Relaxed surfaces of Zn2Be8S3Se7 (P1)

Miller indices refer to the conventional cell with roughly a = 8.2 Å, b = 5.2 Å, c = 8.2 Å, alpha = 90.0°, beta = 90.0°, gamma = 90.0°. A slab's termination, or an adsorbate's site, needn't be the most stable one. Unless it was free, the lattice is the bulk crystal's, which may come from another functional.

A (20-1) slab (24 Be, 9 S, 21 Se and 6 Zn atoms), relaxed in r2SCAN+rVV10 with the first 20 atoms held:
60
Lattice="5.1677 0 0 -0.0634 18.2325 0 0 0 23.2182" pbc="T T F"
Se 3.936 12.766 10.611
Zn 5.112 0.068 10.693
S 3.764 1.958 10.691
Be 5.046 3.655 10.739
Be -0.012 7.255 10.654
Se 3.842 9.08 10.702
Be -0.026 10.904 10.694
Be 0.015 14.599 10.738
Se 3.727 16.291 10.718
S 3.959 5.48 10.794
Se 1.371 7.274 12.405
Be 2.628 1.865 12.465
Se 1.283 3.651 12.503
Be 2.632 5.438 12.45
S 1.14 14.674 12.53
Se 1.396 0.01 12.608
Be 2.58 9.13 12.558
Se 1.15 10.845 12.567
Zn 2.535 12.816 12.577
Be 2.457 16.332 12.553
Se 3.966 5.443 6.806
Se 3.653 8.95 6.917
Se 3.803 1.781 6.971
S 3.69 12.97 6.997
S 3.819 16.414 7.103
Be 4.848 3.59 7.436
Zn 4.712 11.002 7.405
Be 4.875 7.269 7.49
Be 4.71 14.642 7.513
Be 4.757 18.173 7.485
Zn 2.629 5.523 8.839
Be 2.513 9.041 8.84
Be 2.606 12.818 8.767
Be 2.577 16.376 8.779
Se 1.33 18.217 8.757
Be 2.622 1.836 8.87
Se 1.215 3.563 8.929
S 1.186 7.369 8.903
Se 1.371 10.948 8.928
Se 1.248 14.595 8.868
Se 3.998 1.82 14.266
Se 3.794 5.392 14.345
S 3.779 9.241 14.318
Se 3.826 16.356 14.333
Be 0.055 3.677 14.423
Be 5.05 10.95 14.43
S 3.937 12.762 14.436
Be -0.029 14.526 14.354
Be -0.018 18.182 14.426
Zn 0.009 7.372 14.45
Be 2.291 9.152 15.708
Be 2.302 12.736 15.666
Be 2.191 16.355 15.749
Zn 2.193 1.869 15.814
Be 2.172 5.465 15.776
S 1.113 3.807 16.207
Se 1.23 10.945 16.222
Se 1.22 14.51 16.202
Se 1.065 18.076 16.376
Se 1.382 7.351 16.453

A (102) slab (24 Be, 9 S, 21 Se and 6 Zn atoms), relaxed in r2SCAN+rVV10 with the first 20 atoms held:
60
Lattice="5.1677 0 0 0.0103 18.2025 0 0 0 23.2861" pbc="T T F"
S 3.78 7.27 10.616
Be 2.62 5.496 10.738
Be 2.644 9.044 10.71
Se 3.993 10.83 10.748
Zn 2.592 12.796 10.698
S 3.993 14.654 10.741
Be 2.521 1.851 10.829
Se 3.883 3.64 10.788
Be 2.666 16.31 10.784
Se 3.79 0.016 10.87
S 1.203 1.829 12.487
Zn 5.129 7.272 12.507
Be 0.078 0.036 12.561
Be 0.028 3.592 12.613
Se 1.411 5.344 12.594
Se 1.413 9.187 12.564
Be 0.031 10.913 12.61
Be 5.08 14.599 12.567
Se 1.316 16.363 12.57
Se 1.207 12.787 12.67
Se 4.088 3.482 6.92
S 3.758 18.142 6.923
Se 3.895 10.972 7.04
S 4.015 7.448 7.075
Se 3.937 14.538 7.056
Zn 2.958 5.489 7.435
Be 2.967 1.723 7.465
Be 2.966 9.103 7.54
Be 2.94 16.386 7.498
Be 2.822 12.763 7.586
Be 0.042 10.967 8.847
S 1.198 12.742 8.835
Zn 5.098 18.184 8.809
Se 1.376 1.899 8.923
Be 5.149 3.627 8.882
Be 5.06 7.341 8.875
Se 1.294 9.113 8.921
Be 5.167 14.494 8.92
Se 1.171 5.5 9.002
Se 1.367 16.254 8.956
S 3.772 14.551 14.274
Zn 2.54 1.871 14.446
S 3.961 3.73 14.357
Se 3.892 10.922 14.424
Be 2.624 16.32 14.431
Se 3.984 18.115 14.395
Be 2.644 5.402 14.485
Se 3.81 7.287 14.533
Be 2.559 9.119 14.509
Be 2.601 12.778 14.47
Be 0.26 3.698 15.775
Be 0.404 7.32 15.778
Be 0.409 10.824 15.789
Zn 0.299 14.546 15.803
Be 0.389 0.032 15.851
S 1.327 9.074 16.187
Se 1.363 5.461 16.316
Se 1.477 12.591 16.396
Se 1.522 16.484 16.369
Se 1.211 1.906 16.481

A (12-3) slab (48 Be, 18 S, 42 Se and 12 Zn atoms), relaxed in r2SCAN+rVV10 with the first 40 atoms held:
120
Lattice="12.6514 0 0 4.2664 14.8768 0 0 0 23.2926" pbc="T T F"
Se 11.679 5.12 10.632
Se 5.371 5.151 10.615
Be 3.209 0.024 10.718
Be 9.536 0.108 10.726
Be 5.341 2.92 10.658
Be 11.579 2.894 10.677
Se 7.412 8.21 10.726
Se 13.776 8.192 10.712
Be 3.23 8.984 10.697
S 9.375 11.117 10.719
S 15.748 11.103 10.708
Zn 11.566 11.887 10.722
Se 11.682 14.299 10.736
Be 13.748 5.948 10.775
Be 7.439 5.97 10.802
Be 9.499 9.012 10.759
Zn 5.291 11.865 10.782
Se 5.345 14.279 10.761
Se 3.241 2.232 10.852
S 9.568 2.226 10.855
Se 14.894 14.081 12.437
Se 6.381 2.245 12.535
Se 12.668 2.263 12.548
Be 8.486 3.037 12.519
S 1.98 5.17 12.541
S 8.353 5.156 12.53
Zn 4.17 5.94 12.544
Be 6.407 9.037 12.549
Be 12.732 8.954 12.54
Be 8.45 11.823 12.5
Be 14.863 11.85 12.481
Se 8.55 14.05 12.455
Be 0.043 0.022 12.625
Be 6.353 0.001 12.598
Be 2.104 3.065 12.581
Zn 10.547 5.918 12.604
Se 10.601 8.332 12.583
Se 4.287 8.352 12.559
S 6.44 11.156 12.678
Se 12.764 11.162 12.675
Se 3.261 2.192 6.779
Se 9.541 2.158 6.816
Se 9.504 11.421 6.938
Se 5.251 5.224 6.979
Se 11.589 5.174 6.969
S 7.17 8.141 7.038
S 13.57 8.124 7.022
Se 15.83 11.346 6.961
Se 5.289 14.242 7.016
S 11.644 14.22 7.168
Zn 9.162 9.136 7.418
Be 9.205 0.15 7.504
Be 2.951 0.189 7.468
Be 5.053 3.133 7.527
Be 11.358 3.085 7.521
Be 7.09 6.194 7.521
Be 13.419 6.183 7.514
Zn 2.919 9.061 7.487
Be 5.08 12.161 7.494
Be 11.415 12.235 7.502
Be 6.352 0.073 8.846
Zn 2.109 2.921 8.792
Be 10.624 5.938 8.832
Be 4.304 6.027 8.843
Be 6.318 8.836 8.81
Be 12.734 8.861 8.781
Se 6.432 11.086 8.779
Se 12.773 11.108 8.751
Be 12.652 0.076 8.87
S 6.246 2.185 8.901
S 12.539 2.179 8.924
Zn 8.474 2.902 8.869
Se 2.176 5.334 8.918
Se 8.491 5.319 8.928
Be 8.52 11.892 8.889
Be 14.862 11.894 8.906
Se 8.522 14.139 8.918
Se 14.833 14.143 8.931
S 4.324 8.151 9.036
Se 10.642 8.161 8.999
Se 7.495 8.137 14.279
Se 13.811 8.108 14.274
S 5.247 14.096 14.334
S 11.56 14.1 14.332
Se 3.222 2.363 14.393
Se 9.561 2.364 14.358
Be 5.364 2.983 14.449
Be 11.679 3.063 14.448
Be 7.478 5.904 14.356
Be 13.712 5.882 14.366
Se 3.256 11.171 14.37
Se 9.556 11.163 14.391
Be 5.378 11.964 14.409
Se 5.369 5.201 14.529
S 11.704 5.185 14.495
Be 3.227 8.918 14.458
Be 9.564 8.908 14.494
Be 11.65 11.988 14.474
Zn 7.451 14.832 14.492
Zn 13.779 14.824 14.484
Be 6.089 0.105 15.729
Be 12.468 0.15 15.738
Be 10.36 6.136 15.726
Be 1.866 3.225 15.809
Be 8.187 3.191 15.776
Be 3.936 6.217 15.795
Zn 12.369 9.147 15.849
Be 14.603 12.143 15.819
Be 8.288 12.209 15.81
Zn 6.045 9.168 15.855
S 10.415 8.102 16.211
S 4.052 8.185 16.221
Se 6.347 2.187 16.285
Se 12.67 2.238 16.274
Se 2.05 5.298 16.288
Se 8.459 5.261 16.259
Se 12.653 11.421 16.393
Se 6.339 11.457 16.361
S 8.634 14.116 16.352
Se 14.937 14.137 16.509

A (321) slab (48 Be, 18 S, 42 Se and 12 Zn atoms), relaxed in r2SCAN+rVV10 with the first 40 atoms held:
120
Lattice="12.6229 0 0 4.2109 14.8727 0 0 0 23.3366" pbc="T T F"
S 3.224 11.104 10.624
Zn 7.392 5.925 10.694
Be 3.229 8.978 10.709
S 9.537 11.14 10.66
Be 3.126 0.021 10.794
Se 9.444 2.224 10.762
Se 3.139 2.26 10.789
Be 5.277 2.946 10.802
Be 11.573 2.924 10.83
Se 11.444 5.141 10.798
Se 5.105 5.16 10.796
Zn 13.734 5.907 10.769
Se 7.375 8.328 10.774
Se 13.724 8.317 10.767
Be 9.495 9.026 10.776
Be 5.198 11.834 10.757
Be 11.508 11.921 10.776
Be 13.572 14.859 10.799
Se 5.29 14.06 10.883
S 11.608 14.06 10.885
Be 6.376 0.053 12.537
S 6.371 2.179 12.451
S 12.684 2.215 12.487
Zn 14.75 11.872 12.522
Be 12.642 0.101 12.603
Be 8.344 2.909 12.584
Be 2.032 2.996 12.603
Be 4.096 5.934 12.626
Be 10.484 5.968 12.621
Se 4.179 8.172 12.589
Se 10.497 8.207 12.616
Be 12.635 8.894 12.629
Se 6.179 11.089 12.625
Se 12.462 11.108 12.623
Zn 8.468 11.854 12.596
Se 8.459 14.264 12.594
Se 14.733 14.276 12.601
S 2.132 5.135 12.712
Se 8.437 5.135 12.71
Be 6.308 8.872 12.657
S 5.383 14.091 6.915
Se 3.091 2.235 7.02
Se 11.495 5.197 7.019
Se 5.173 5.251 7.046
Se 7.112 8.132 6.987
Se 13.501 8.108 6.991
Se 15.782 11.378 6.956
Se 9.459 11.453 6.96
S 11.701 14.147 6.953
S 9.446 2.212 7.173
Zn 9.18 9.167 7.432
Be 2.857 0.142 7.513
Be 9.172 0.218 7.546
Be 4.942 3.182 7.545
Zn 2.955 9.096 7.5
Be 5.084 12.185 7.494
Be 11.406 12.224 7.497
Be 11.21 3.139 7.563
Be 13.401 6.042 7.585
Be 7.094 6.066 7.566
Be 8.481 3.031 8.84
S 2.168 5.182 8.825
S 8.477 5.157 8.78
Zn 4.286 14.836 8.809
Se 6.356 2.352 8.939
Be 2.157 3.058 8.874
Be 10.467 5.881 8.873
Be 4.149 5.966 8.901
Be 6.232 8.871 8.901
Be 12.629 8.9 8.883
Se 6.326 11.128 8.933
Se 12.64 11.159 8.942
Be 8.469 11.862 8.929
Be 14.783 11.858 8.899
Zn 10.626 14.822 8.886
Se 12.656 2.357 8.953
Se 10.563 8.109 9.043
Se 8.334 14.083 8.993
Se 14.628 14.078 8.989
S 4.263 8.101 9.08
S 7.429 8.149 14.311
S 13.737 8.116 14.284
Se 3.023 2.176 14.436
Se 9.326 2.168 14.445
Se 5.259 5.321 14.431
Se 11.594 5.333 14.434
Be 13.736 5.98 14.416
Se 5.257 14.131 14.427
Se 11.562 14.11 14.395
Zn 5.331 2.903 14.454
Zn 11.619 2.921 14.47
Be 7.381 6.032 14.489
Be 3.089 8.841 14.486
Be 9.407 8.933 14.503
S 9.519 11.086 14.543
Be 5.272 11.898 14.53
Be 11.499 11.874 14.522
Be 7.384 14.839 14.498
Be 13.68 14.834 14.521
Se 3.196 11.089 14.573
Be 6.004 0.14 15.823
Be 12.322 0.209 15.833
Zn 12.385 9.096 15.848
Be 8.248 12.146 15.753
Be 14.476 12.228 15.828
Be 1.702 3.083 15.878
Be 8.068 3.137 15.903
Be 3.84 6.083 15.868
Be 10.17 6.145 15.854
Zn 6.041 9.087 15.867
S 8.43 14.126 16.16
S 14.732 14.2 16.204
Se 1.951 5.187 16.343
S 12.623 2.131 16.403
Se 8.296 5.233 16.377
Se 3.95 8.138 16.431
Se 10.276 8.196 16.427
Se 6.356 11.363 16.402
Se 12.587 11.382 16.408
Se 6.286 2.143 16.56
